Relaxed structures from a DFT study of an adlayer of Cp on Si-terminated Mo3Si(110)

They can include metastable forms and reference structures, such as a clean host or a free molecule. Learned potentials proposed many of the starting structures, and made any amorphous part.

A slab (C50H50Mo72Si36), relaxed in rev-vdW-DF2 with the first 48 atoms held:
208
Lattice="14.6733 0 0 -4.8911 13.8341 0 0 0 25" pbc="T T F"
Si 7.337 0 6
Si 3.261 1.153 6
Si -0.815 2.306 6
Si 9.782 3.459 6
Si 5.706 4.611 6
Si 1.63 5.764 6
Si -2.446 6.917 6
Si 8.152 8.07 6
Si 4.076 9.223 6
Si 0 10.376 6
Si -4.076 11.528 6
Si 6.522 12.681 6
Mo 0.815 0.288 6.865
Mo 9.782 0.865 6.865
Mo 7.337 2.594 6.865
Mo 1.63 3.17 6.865
Mo -0.815 4.9 6.865
Mo 8.152 5.476 6.865
Mo 5.706 7.205 6.865
Mo 0 7.782 6.865
Mo -2.446 9.511 6.865
Mo 6.521 10.087 6.865
Mo 4.076 11.817 6.865
Mo -1.63 12.393 6.865
Mo 5.299 0.576 7.729
Mo 12.635 0.576 7.729
Mo 4.484 2.882 7.729
Mo 11.82 2.882 7.729
Mo 3.668 5.188 7.729
Mo 11.005 5.188 7.729
Mo 2.853 7.493 7.729
Mo 10.19 7.493 7.729
Mo 2.038 9.799 7.729
Mo 9.375 9.799 7.729
Mo 1.223 12.105 7.729
Mo 8.559 12.105 7.729
Mo 8.152 0.288 8.594
Mo 2.446 0.865 8.594
Mo 0 2.594 8.594
Mo 8.967 3.17 8.594
Mo 6.522 4.9 8.594
Mo 0.815 5.476 8.594
Mo -1.63 7.205 8.594
Mo 7.337 7.782 8.594
Mo 4.891 9.511 8.594
Mo -0.815 10.087 8.594
Mo -3.261 11.817 8.594
Mo 5.706 12.393 8.594
Si 14.666 0.014 9.433
Si 10.589 1.157 9.449
Si 2.477 3.457 9.432
Si -1.611 4.627 9.434
Si 8.99 5.752 9.442
Si 4.901 6.918 9.424
Si 0.807 8.086 9.415
Si -3.245 9.221 9.405
Si 7.346 10.388 9.444
Si 3.268 11.544 9.435
Si -0.819 12.684 9.448
Si 6.544 2.286 9.469
Mo 4.182 1.442 10.326
Mo 12.953 1.988 10.346
Mo 10.691 3.774 10.316
Mo 4.853 4.269 10.347
Mo 2.508 6.11 10.296
Mo 9.078 8.373 10.268
Mo 3.162 8.94 10.323
Mo 0.902 10.718 10.301
Mo 9.681 11.237 10.343
Mo 7.38 13.018 10.321
Mo 11.33 6.59 10.384
Mo 1.556 13.489 10.371
Mo 1.244 1.745 11.113
Mo 0.458 4.088 11.106
Mo 6.969 6.316 11.133
Mo -0.379 6.365 11.13
Mo -1.237 8.642 11.096
Mo 6.146 8.626 11.078
Mo 5.269 10.928 11.125
Mo -2.108 10.967 11.117
Mo -2.894 13.266 11.139
Mo 8.597 1.728 11.174
Mo 7.78 4.036 11.195
Mo 4.48 13.243 11.179
Mo 4.154 6.631 11.948
Mo 3.182 3.72 12.024
Mo 10.686 8.998 12.01
Mo 5.874 2.113 12.145
Mo 12.356 4.376 12.051
Mo 1.513 8.378 12.118
Mo 8.024 10.598 12.065
Mo -0.182 12.876 12.117
Mo 8.998 13.592 12.077
Mo 11.387 1.383 12.248
Mo 2.545 11.167 12.232
Mo 9.629 5.987 12.299
Si 8.241 8.122 12.581
Si -0.064 10.387 12.56
Si 3.318 1.233 12.733
Si -0.698 2.444 12.672
Si 9.926 3.466 12.691
Si 4.216 9.152 12.704
Si 1.733 5.829 12.822
Si -2.371 6.938 12.779
Si 10.531 11.58 12.843
Si 6.475 12.598 12.755
Si 2.448 13.734 12.755
Si 5.669 4.634 12.863
C 2.386 9.463 14.018
H 6.56 9.753 13.994
C 13.048 0.864 14.093
H 1.501 8.721 14.077
H -1.583 12.036 14.132
H 8.431 13.594 14.132
H 8.303 5.944 14.157
H 1.949 0.313 14.435
H 5.506 1.925 14.386
C 3.043 0.42 14.54
C 6.582 1.704 14.521
H 4.307 5.647 14.53
H 5.141 11.874 14.529
H 10.845 0.789 14.583
C 11.783 1.351 14.594
C -0.612 1.845 14.581
C 9.303 6.135 14.619
H 6.29 7.461 14.6
C 3.7 8.944 14.589
C 2.172 10.762 14.63
C 6.24 11.913 14.648
C -1.193 12.923 14.636
C 7.114 0.337 14.691
H 0.414 1.512 14.738
C 5.374 5.368 14.709
C 1.325 5.518 14.712
H 0.219 5.588 14.652
C -2.151 7.117 14.694
C 6.845 10.553 14.679
H 1.186 11.212 14.71
H 1.507 3.251 14.783
H 3.747 7.879 14.838
H 9.345 11.101 14.769
C 10.399 11.44 14.82
H 11.466 7.414 14.934
C 7.519 2.587 15.047
H 9.203 8.379 14.95
H -1.137 9.146 14.975
H 11.341 9.392 14.992
H 1.541 13.373 14.992
H 7.453 3.669 15.053
C 6.104 6.574 15.204
C 1.732 4.198 15.266
H 12.21 4.964 15.328
C -1.264 8.125 15.329
C 8.363 0.494 15.401
H 9.622 4.059 15.397
C 9.407 7.395 15.367
C -3.462 10.372 15.437
C 12.052 2.419 15.518
C 13.391 2.696 15.542
C -1.954 5.898 15.528
C 8.593 1.836 15.603
C 9.639 5.12 15.611
C 4.056 9.887 15.65
C 3.487 1.141 15.727
C 1.859 6.484 15.699
H 1.713 7.555 15.65
C 3.175 10.928 15.662
H -4.749 13.488 15.737
H 4.119 13.511 15.71
C -4.197 12.555 15.802
C -0.475 12.896 15.822
H 3.217 2.168 15.947
H 4.917 3.474 15.894
C 5.368 4.46 15.892
C 7.538 10.396 15.859
C 6.66 12.505 15.93
H 9.444 2.251 16.134
H 11.299 2.953 16.092
H -0.783 3.477 16.11
H 8.061 9.498 16.183
H 0.035 12.027 16.239
H 4.906 9.755 16.317
H 6.389 13.489 16.299
H 3.187 11.754 16.371
C 4.312 0.331 16.471
C 2.365 4.395 16.461
C 6.434 6.391 16.511
C -0.76 7.597 16.483
C -1.179 6.216 16.604
C -2.974 10.8 16.634
C 7.424 11.602 16.626
C 2.458 5.812 16.722
C 9.809 7.138 16.656
C 9.945 5.712 16.811
C 5.985 5.077 16.935
C -3.445 12.152 16.866
H 2.745 3.631 17.137
H 6.971 7.1 17.14
H -0.136 8.123 17.206
H -2.344 10.222 17.31
H 4.816 0.608 17.398
H -0.899 5.551 17.422
H 10.022 7.885 17.422
H 2.933 6.258 17.595
H 7.873 11.767 17.604
H 10.263 5.205 17.722
H -3.242 12.742 17.761
H 6.132 4.658 17.931

A slab (C60H60Mo72Si36), relaxed in rev-vdW-DF2 with the first 48 atoms held:
228
Lattice="14.6733 0 0 -4.8911 13.8341 0 0 0 25" pbc="T T F"
Si 7.337 0 6
Si 3.261 1.153 6
Si -0.815 2.306 6
Si 9.782 3.459 6
Si 5.706 4.611 6
Si 1.63 5.764 6
Si -2.446 6.917 6
Si 8.152 8.07 6
Si 4.076 9.223 6
Si 0 10.376 6
Si -4.076 11.528 6
Si 6.522 12.681 6
Mo 0.815 0.288 6.865
Mo 9.782 0.865 6.865
Mo 7.337 2.594 6.865
Mo 1.63 3.17 6.865
Mo -0.815 4.9 6.865
Mo 8.152 5.476 6.865
Mo 5.706 7.205 6.865
Mo 0 7.782 6.865
Mo -2.446 9.511 6.865
Mo 6.521 10.087 6.865
Mo 4.076 11.817 6.865
Mo -1.63 12.393 6.865
Mo 5.299 0.576 7.729
Mo 12.635 0.576 7.729
Mo 4.484 2.882 7.729
Mo 11.82 2.882 7.729
Mo 3.668 5.188 7.729
Mo 11.005 5.188 7.729
Mo 2.853 7.493 7.729
Mo 10.19 7.493 7.729
Mo 2.038 9.799 7.729
Mo 9.375 9.799 7.729
Mo 1.223 12.105 7.729
Mo 8.559 12.105 7.729
Mo 8.152 0.288 8.594
Mo 2.446 0.865 8.594
Mo 0 2.594 8.594
Mo 8.967 3.17 8.594
Mo 6.522 4.9 8.594
Mo 0.815 5.476 8.594
Mo -1.63 7.205 8.594
Mo 7.337 7.782 8.594
Mo 4.891 9.511 8.594
Mo -0.815 10.087 8.594
Mo -3.261 11.817 8.594
Mo 5.706 12.393 8.594
Si 14.665 0.001 9.445
Si 10.597 1.157 9.432
Si 6.514 2.31 9.445
Si 2.444 3.463 9.438
Si 13.031 4.612 9.445
Si 8.962 5.775 9.436
Si 4.883 6.916 9.445
Si 0.812 8.073 9.439
Si 7.336 10.372 9.437
Si 3.252 11.529 9.443
Si -0.816 12.685 9.443
Si 11.395 9.222 9.452
Mo 4.152 1.47 10.341
Mo 12.974 1.994 10.31
Mo 10.666 3.774 10.318
Mo 4.813 4.293 10.317
Mo 2.519 6.075 10.341
Mo 11.342 6.604 10.316
Mo 3.185 8.898 10.313
Mo 0.886 10.685 10.335
Mo 9.712 11.22 10.315
Mo 7.411 12.99 10.314
Mo 1.557 13.522 10.319
Mo 9.04 8.391 10.361
Mo 1.242 1.735 11.109
Mo 8.565 1.735 11.116
Mo 0.403 4.024 11.118
Mo 7.772 4.036 11.113
Mo -0.395 6.345 11.109
Mo 6.927 6.341 11.118
Mo -1.23 8.635 11.126
Mo 6.12 8.656 11.124
Mo -2.032 10.954 11.122
Mo 5.298 10.964 11.11
Mo -2.855 13.25 11.113
Mo 4.501 13.268 11.112
Mo 11.348 1.406 12.038
Mo 9.709 6.007 12.045
Mo 5.845 2.04 12.079
Mo 3.165 3.693 12.08
Mo 12.367 4.362 12.094
Mo 4.192 6.665 12.079
Mo 1.539 8.308 12.065
Mo 10.76 8.971 12.115
Mo 8.072 10.626 12.053
Mo 2.555 11.267 12.053
Mo -0.079 12.918 12.059
Mo 9.11 13.585 12.096
Si 5.668 4.63 12.727
Si 4.03 9.243 12.747
Si 7.315 0.003 12.769
Si 3.249 1.136 12.779
Si 13.772 2.285 12.771
Si 9.868 3.506 12.822
Si 1.604 5.751 12.775
Si 12.152 6.894 12.784
Si 8.101 8.02 12.812
Si -0.019 10.367 12.783
Si 10.503 11.518 12.787
Si 6.582 12.741 12.798
H 0.904 0.135 13.732
H -0.796 4.66 13.744
H -2.487 9.244 13.854
H 6.666 2.017 14.107
H 5.044 6.653 14.14
H 7.466 4.582 14.169
H 5.814 9.151 14.215
H 3.19 11.2 14.219
H 5.272 11.486 14.235
C 0.047 0.587 14.257
H 8.659 2.18 14.256
C -1.622 5.154 14.285
H 7.62 10.206 14.258
H -2.322 11.815 14.305
H 4.211 13.68 14.25
H 0.902 2.664 14.396
H 3.829 4.21 14.438
H -0.66 7.189 14.364
H 2.152 8.73 14.446
C 6.464 4.282 14.519
C -3.235 9.785 14.461
H 0.556 13.388 14.488
H 11.068 1.029 14.556
C 0.016 2.04 14.57
C 9.533 2.741 14.638
C -1.565 6.607 14.583
C 4.808 8.89 14.568
C -3.241 11.267 14.569
C 6.191 11.97 14.612
C 3.189 13.476 14.605
C 3.523 0.785 14.707
C 6.248 2.836 14.726
C 1.875 5.381 14.7
H 9.983 6.23 14.669
C 0.273 10.023 14.708
H 4.071 1.749 14.809
H 2.404 6.351 14.835
C 4.591 7.446 14.766
C 8.314 7.8 14.777
H 8.998 8.684 14.793
H 0.84 10.974 14.82
C 7.233 10.977 14.943
C 2.908 12.05 14.868
C 2.872 4.306 14.964
C 1.216 8.906 14.99
C -0.383 13.545 15.026
C 10.541 1.782 15.153
C 9.166 6.673 15.246
H 8.843 12.705 15.233
C 9.072 13.764 15.23
H 12.021 3.498 15.318
C 12.302 4.544 15.297
C 10.87 9.278 15.627
C 2.584 0.742 15.846
C -0.667 2.123 15.84
C 9.12 3.488 15.845
C 6.081 4.891 15.793
C 0.936 5.27 15.833
H 10.695 8.232 15.847
C 7.774 0.303 15.884
H 8.355 4.246 15.872
C -2.177 6.733 15.881
C 7.425 8.056 15.948
C 4.442 9.496 15.852
C -0.658 9.99 15.851
C -3.792 11.535 15.887
C 5.921 12.633 15.907
H 1.725 1.387 15.974
C 5.738 2.642 15.991
H 0.08 5.908 16.002
H 6.179 5.943 16.015
C 4.069 7.246 16.026
H 6.655 8.807 16.01
H -1.469 10.689 16.01
H 7.939 1.351 16.102
H 4.563 10.541 16.107
C 2.429 11.91 16.146
H 5.147 13.367 16.086
C 13.573 0.863 16.213
C 2.589 3.733 16.177
C 0.908 8.367 16.211
C 11.999 5.505 16.284
C 7.538 11.064 16.272
H -3.897 12.52 16.319
C -0.671 13.036 16.264
H 5.489 1.681 16.439
H -0.792 3.035 16.412
C 10.655 1.941 16.505
H 3.82 6.285 16.474
H -2.188 7.645 16.463
C 10.571 10.343 16.507
C 8.896 6.425 16.56
H 2.14 10.973 16.623
H 3.189 2.988 16.688
C 5.669 3.911 16.655
C 1.401 4.33 16.712
H 1.463 7.588 16.727
C 4.006 8.513 16.698
C -0.237 9.048 16.747
H 8.235 10.432 16.807
H -0.083 12.303 16.807
C 2.443 13.203 16.778
C -1.848 13.683 16.773
C 9.774 2.997 16.931
C 6.711 12.079 16.869
C 7.829 7.288 16.995
H 13.034 0.611 17.12
H 11.268 1.349 17.175
H 11.466 5.305 17.21
H 9.4 5.704 17.195
H 10.171 10.229 17.514
H 0.959 4.087 17.679
H 5.342 4.061 17.684
H 3.677 8.657 17.728
H -0.677 8.857 17.727
H 2.16 13.395 17.814
H -2.29 13.495 17.752
H 6.694 12.327 17.932
H 9.632 3.316 17.965
H 7.403 7.311 17.999

A slab (C60H60Mo72Si36), relaxed in rev-vdW-DF2 with the first 48 atoms held:
228
Lattice="14.6733 0 0 -4.8911 13.8341 0 0 0 25" pbc="T T F"
Si 7.337 0 6
Si 3.261 1.153 6
Si -0.815 2.306 6
Si 9.782 3.459 6
Si 5.706 4.611 6
Si 1.63 5.764 6
Si -2.446 6.917 6
Si 8.152 8.07 6
Si 4.076 9.223 6
Si 0 10.376 6
Si -4.076 11.528 6
Si 6.522 12.681 6
Mo 0.815 0.288 6.865
Mo 9.782 0.865 6.865
Mo 7.337 2.594 6.865
Mo 1.63 3.17 6.865
Mo -0.815 4.9 6.865
Mo 8.152 5.476 6.865
Mo 5.706 7.205 6.865
Mo 0 7.782 6.865
Mo -2.446 9.511 6.865
Mo 6.521 10.087 6.865
Mo 4.076 11.817 6.865
Mo -1.63 12.393 6.865
Mo 5.299 0.576 7.729
Mo 12.635 0.576 7.729
Mo 4.484 2.882 7.729
Mo 11.82 2.882 7.729
Mo 3.668 5.188 7.729
Mo 11.005 5.188 7.729
Mo 2.853 7.493 7.729
Mo 10.19 7.493 7.729
Mo 2.038 9.799 7.729
Mo 9.375 9.799 7.729
Mo 1.223 12.105 7.729
Mo 8.559 12.105 7.729
Mo 8.152 0.288 8.594
Mo 2.446 0.865 8.594
Mo 0 2.594 8.594
Mo 8.967 3.17 8.594
Mo 6.522 4.9 8.594
Mo 0.815 5.476 8.594
Mo -1.63 7.205 8.594
Mo 7.337 7.782 8.594
Mo 4.891 9.511 8.594
Mo -0.815 10.087 8.594
Mo -3.261 11.817 8.594
Mo 5.706 12.393 8.594
Si 14.666 0.001 9.44
Si 10.594 1.159 9.432
Si 6.513 2.305 9.442
Si 2.442 3.456 9.436
Si 8.963 5.769 9.439
Si 4.88 6.915 9.444
Si 0.811 8.074 9.438
Si 7.337 10.372 9.438
Si 3.246 11.53 9.443
Si -0.818 12.687 9.444
Si 13.025 4.608 9.45
Si 11.398 9.224 9.451
Mo 12.975 1.985 10.308
Mo 10.669 3.773 10.349
Mo 4.817 4.285 10.307
Mo 2.514 6.068 10.334
Mo 11.342 6.603 10.313
Mo 3.187 8.907 10.311
Mo 0.883 10.694 10.344
Mo 9.714 11.225 10.316
Mo 7.412 12.987 10.314
Mo 1.556 13.525 10.321
Mo 4.161 1.468 10.355
Mo 9.045 8.391 10.356
Mo 1.238 1.737 11.106
Mo 8.56 1.727 11.119
Mo 0.398 4.026 11.124
Mo 7.756 4.04 11.118
Mo -0.402 6.34 11.113
Mo 6.921 6.343 11.112
Mo -1.229 8.641 11.121
Mo 6.118 8.656 11.123
Mo -2.031 10.956 11.128
Mo 5.295 10.956 11.112
Mo -2.857 13.251 11.114
Mo 4.505 13.258 11.101
Mo 11.337 1.403 12.032
Mo 9.706 6.002 12.038
Mo 1.548 8.307 12.034
Mo 5.881 2.07 12.103
Mo 3.171 3.708 12.058
Mo 12.351 4.347 12.094
Mo 4.165 6.657 12.051
Mo 10.75 8.971 12.104
Mo 8.076 10.621 12.053
Mo 2.568 11.256 12.066
Mo -0.078 12.916 12.066
Mo 9.119 13.595 12.093
Si 5.641 4.638 12.736
Si 7.313 0.003 12.755
Si 3.234 1.138 12.761
Si 13.777 2.285 12.765
Si 9.747 3.427 12.814
Si 1.595 5.747 12.789
Si 12.169 6.91 12.77
Si 8.115 8.019 12.788
Si 4.025 9.222 12.772
Si -0.025 10.351 12.799
Si 10.504 11.52 12.793
Si 6.595 12.751 12.783
H 0.872 0.095 13.756
H 7.099 2.249 14
H -1.11 4.427 14.008
H -2.671 9.168 13.995
H 7.453 4.847 14.212
H 4.886 6.609 14.209
H -0.607 7.006 14.203
H 5.83 9.068 14.222
H 7.564 10.113 14.212
H 3.309 11.188 14.157
H 5.302 11.491 14.215
H 4.276 13.717 14.167
C 0.028 0.584 14.272
H -2.295 11.761 14.261
H 0.946 2.644 14.351
H 3.751 4.177 14.475
C 6.504 4.386 14.529
C -1.575 6.596 14.532
H 2.101 8.69 14.516
H 0.559 13.388 14.457
C 3.265 13.471 14.531
C 0.054 2.041 14.561
C 6.442 2.909 14.595
C -1.712 5.126 14.614
H 10.226 6.43 14.563
C 4.816 8.868 14.592
C -3.315 9.82 14.613
C -3.247 11.3 14.572
C 6.241 11.953 14.567
C 3.557 0.833 14.681
H 11.614 1.632 14.693
C 1.863 5.451 14.725
C 8.397 7.795 14.736
C 0.28 10.071 14.731
H 4.131 1.786 14.751
C 9.952 3.205 14.768
H 10.633 4.093 14.776
H 2.418 6.411 14.826
C 4.548 7.442 14.85
H 9.013 8.726 14.773
H 0.883 11.008 14.783
C 2.991 12.042 14.785
C 7.244 10.919 14.891
C 2.826 4.359 15.033
C -0.365 13.583 15.012
C 9.339 6.714 15.137
C 1.206 8.96 15.087
C 10.799 2.086 15.261
H 8.776 12.756 15.288
C 9.037 13.808 15.267
C 7.83 0.291 15.797
C 2.65 0.852 15.848
C -0.604 2.173 15.834
C 5.869 2.564 15.815
C 5.994 4.838 15.814
C 12.376 4.82 15.836
C -2.045 7.08 15.819
C 10.783 9.454 15.824
C 9.055 3.483 15.919
H 8.289 4.24 15.943
C 0.933 5.428 15.872
C 7.49 7.911 15.908
C 4.508 9.528 15.869
C -0.625 10.154 15.897
C -3.751 11.724 15.872
C 6.013 12.638 15.853
H 7.978 1.343 15.989
H 1.794 1.502 15.964
H 0.125 6.129 16.032
H 6.671 8.608 16.012
H -1.433 10.863 16.01
H 5.287 13.424 16.004
H 5.964 5.87 16.124
C 4.044 7.303 16.121
H -2.009 8.114 16.119
H 4.674 10.574 16.09
C 2.501 11.901 16.062
C 13.584 0.94 16.236
H 5.686 1.554 16.172
H 12.114 3.829 16.197
H 10.569 8.442 16.156
C 7.545 10.983 16.222
H -3.782 12.746 16.212
C 2.532 3.845 16.266
C -0.618 13.138 16.281
H -0.669 3.101 16.388
C 9.082 6.36 16.431
C 0.92 8.531 16.353
H 2.21 10.963 16.535
C 10.513 1.86 16.577
C 5.632 3.747 16.568
C 12.212 6.019 16.584
H 3.744 6.369 16.597
C 10.565 10.619 16.606
C 2.504 13.19 16.695
H 3.106 3.094 16.799
C 1.368 4.509 16.785
C 4.052 8.593 16.756
H 8.198 10.308 16.761
C 6.774 12.045 16.818
H -0.024 12.42 16.837
C -1.767 13.827 16.798
C 7.942 7.097 16.904
H 1.467 7.778 16.913
C -0.196 9.286 16.86
C 9.447 2.737 16.987
H 9.656 5.659 17.027
H 13.021 0.742 17.143
H 11.004 1.148 17.233
H 5.229 3.777 17.58
H 11.823 6.077 17.6
H 10.181 10.628 17.626
H 2.208 13.382 17.727
H 0.928 4.33 17.767
H 3.755 8.784 17.787
H -2.189 13.681 17.794
H 7.514 7.023 17.905
H -0.629 9.173 17.855
H 6.779 12.299 17.879
H 9.01 2.778 17.986

A slab (C60H60Mo72Si36), relaxed in rev-vdW-DF2 with the first 48 atoms held:
228
Lattice="14.6733 0 0 -4.8911 13.8341 0 0 0 25" pbc="T T F"
Si 7.337 0 6
Si 3.261 1.153 6
Si -0.815 2.306 6
Si 9.782 3.459 6
Si 5.706 4.611 6
Si 1.63 5.764 6
Si -2.446 6.917 6
Si 8.152 8.07 6
Si 4.076 9.223 6
Si 0 10.376 6
Si -4.076 11.528 6
Si 6.522 12.681 6
Mo 0.815 0.288 6.865
Mo 9.782 0.865 6.865
Mo 7.337 2.594 6.865
Mo 1.63 3.17 6.865
Mo -0.815 4.9 6.865
Mo 8.152 5.476 6.865
Mo 5.706 7.205 6.865
Mo 0 7.782 6.865
Mo -2.446 9.511 6.865
Mo 6.521 10.087 6.865
Mo 4.076 11.817 6.865
Mo -1.63 12.393 6.865
Mo 5.299 0.576 7.729
Mo 12.635 0.576 7.729
Mo 4.484 2.882 7.729
Mo 11.82 2.882 7.729
Mo 3.668 5.188 7.729
Mo 11.005 5.188 7.729
Mo 2.853 7.493 7.729
Mo 10.19 7.493 7.729
Mo 2.038 9.799 7.729
Mo 9.375 9.799 7.729
Mo 1.223 12.105 7.729
Mo 8.559 12.105 7.729
Mo 8.152 0.288 8.594
Mo 2.446 0.865 8.594
Mo 0 2.594 8.594
Mo 8.967 3.17 8.594
Mo 6.522 4.9 8.594
Mo 0.815 5.476 8.594
Mo -1.63 7.205 8.594
Mo 7.337 7.782 8.594
Mo 4.891 9.511 8.594
Mo -0.815 10.087 8.594
Mo -3.261 11.817 8.594
Mo 5.706 12.393 8.594
Si 14.665 0 9.44
Si 10.594 1.159 9.431
Si 6.512 2.304 9.44
Si 2.442 3.456 9.436
Si 13.025 4.607 9.449
Si 8.963 5.767 9.438
Si 4.879 6.914 9.444
Si 0.811 8.074 9.439
Si 11.398 9.222 9.45
Si 7.338 10.371 9.436
Si 3.246 11.53 9.443
Si -0.818 12.686 9.444
Mo 12.975 1.985 10.309
Mo 4.816 4.283 10.307
Mo 2.515 6.068 10.334
Mo 11.342 6.6 10.313
Mo 3.186 8.906 10.312
Mo 0.884 10.694 10.344
Mo 9.714 11.221 10.314
Mo 7.412 12.986 10.313
Mo 1.555 13.523 10.322
Mo 4.161 1.467 10.355
Mo 10.672 3.773 10.351
Mo 9.046 8.387 10.354
Mo 1.236 1.735 11.105
Mo 8.561 1.724 11.117
Mo 0.398 4.022 11.124
Mo 7.757 4.038 11.117
Mo -0.402 6.338 11.113
Mo 6.921 6.34 11.11
Mo -1.23 8.638 11.12
Mo 6.119 8.653 11.12
Mo -2.032 10.954 11.127
Mo 5.297 10.954 11.11
Mo -2.858 13.248 11.114
Mo 4.507 13.255 11.101
Mo 11.338 1.398 12.034
Mo 9.706 5.997 12.041
Mo 1.545 8.304 12.042
Mo 8.076 10.618 12.05
Mo 5.887 2.068 12.104
Mo 3.169 3.704 12.065
Mo 12.368 4.346 12.102
Mo 4.173 6.655 12.056
Mo 10.753 8.967 12.104
Mo 2.574 11.255 12.071
Mo -0.083 12.912 12.077
Mo 9.12 13.587 12.093
Si 7.32 0 12.748
Si 5.646 4.632 12.731
Si 3.229 1.137 12.755
Si 13.78 2.275 12.77
Si 9.745 3.421 12.807
Si 1.596 5.746 12.782
Si 12.169 6.905 12.767
Si 8.114 8.015 12.781
Si 4.032 9.218 12.764
Si -0.028 10.35 12.792
Si 10.504 11.51 12.791
Si 6.597 12.744 12.785
H 0.865 0.073 13.752
H 7.111 2.237 13.988
H -1.02 4.465 13.953
H -2.66 9.152 13.985
H 3.328 11.177 14.135
H 7.451 4.832 14.215
H 4.928 6.602 14.186
H -0.621 7.043 14.228
H 5.836 9.07 14.216
H 7.583 10.109 14.217
H 5.309 11.47 14.21
H 4.272 13.71 14.171
C 0.023 0.562 14.272
H -2.3 11.742 14.269
H 0.956 2.613 14.358
H 3.765 4.162 14.445
H 0.57 13.378 14.41
C 6.503 4.367 14.53
H 10.217 6.406 14.546
C -1.577 6.592 14.537
H 2.125 8.694 14.484
C 3.262 13.456 14.53
C 0.06 2.016 14.57
C 6.443 2.889 14.581
C -1.677 5.115 14.556
C 4.824 8.857 14.585
C -3.317 9.794 14.599
C -3.252 11.275 14.574
C 6.244 11.938 14.568
C 3.559 0.805 14.667
H 11.617 1.609 14.676
H 4.133 1.757 14.748
C 1.87 5.425 14.711
C 8.391 7.776 14.727
C 0.278 10.038 14.718
C 9.951 3.181 14.758
H 10.631 4.069 14.771
H 2.427 6.383 14.819
C 4.564 7.427 14.825
H 9.011 8.704 14.769
H 0.87 10.98 14.786
C 2.99 12.023 14.764
C 7.247 10.906 14.897
C 2.834 4.329 15
C -0.362 13.546 14.963
C 9.329 6.689 15.12
C 1.217 8.93 15.05
C 10.798 2.058 15.243
H 8.767 12.732 15.283
C 9.034 13.782 15.267
C 7.82 0.259 15.804
C 2.661 0.797 15.84
C 5.87 2.532 15.799
C 12.409 4.746 15.762
C 5.993 4.806 15.818
C -2.072 7.01 15.837
C 10.779 9.416 15.806
C -0.585 2.141 15.851
C 9.056 3.453 15.912
H 8.288 4.207 15.94
C 0.946 5.388 15.862
C 7.488 7.891 15.901
C 4.507 9.502 15.865
C -0.631 10.084 15.883
C -3.761 11.685 15.876
C 6.001 12.617 15.854
H 7.965 1.308 16.01
H 1.804 1.442 15.976
H 0.132 6.081 16.028
H 6.672 8.591 16.009
H -1.447 10.781 16.01
C 2.498 11.864 16.039
H 5.269 13.397 16.003
H 5.689 1.518 16.147
H 12.17 3.737 16.081
H 5.963 5.836 16.138
C 4.054 7.272 16.094
H 10.563 8.402 16.128
H 4.666 10.548 16.095
C 13.595 0.909 16.246
C 2.547 3.802 16.231
H -2.068 8.031 16.18
C 7.536 10.966 16.232
H -3.803 12.705 16.224
C -0.606 13.071 16.224
C 0.934 8.472 16.307
H -0.632 3.062 16.417
C 9.075 6.332 16.414
H 2.212 10.919 16.501
C 10.516 1.828 16.56
C 5.632 3.707 16.562
C 12.205 5.907 16.555
H 3.758 6.332 16.56
C 10.556 10.572 16.599
C 4.051 8.556 16.74
C 2.494 13.144 16.688
H 3.125 3.047 16.753
C 1.388 4.462 16.764
C -0.193 9.199 16.827
H 8.187 10.292 16.773
C 6.756 12.024 16.824
H -0.008 12.342 16.76
C -1.749 13.748 16.766
C 7.94 7.072 16.893
H 1.492 7.718 16.855
C 9.451 2.703 16.976
H 9.65 5.628 17.007
H 13.038 0.708 17.157
H 11.012 1.115 17.212
H 5.229 3.728 17.574
H 11.804 5.914 17.568
H 10.169 10.569 17.618
H 0.955 4.271 17.747
H 2.195 13.321 17.721
H 3.746 8.735 17.772
H -0.624 9.062 17.82
H -2.164 13.579 17.761
H 7.515 6.997 17.895
H 6.75 12.274 17.886
H 9.017 2.74 17.977
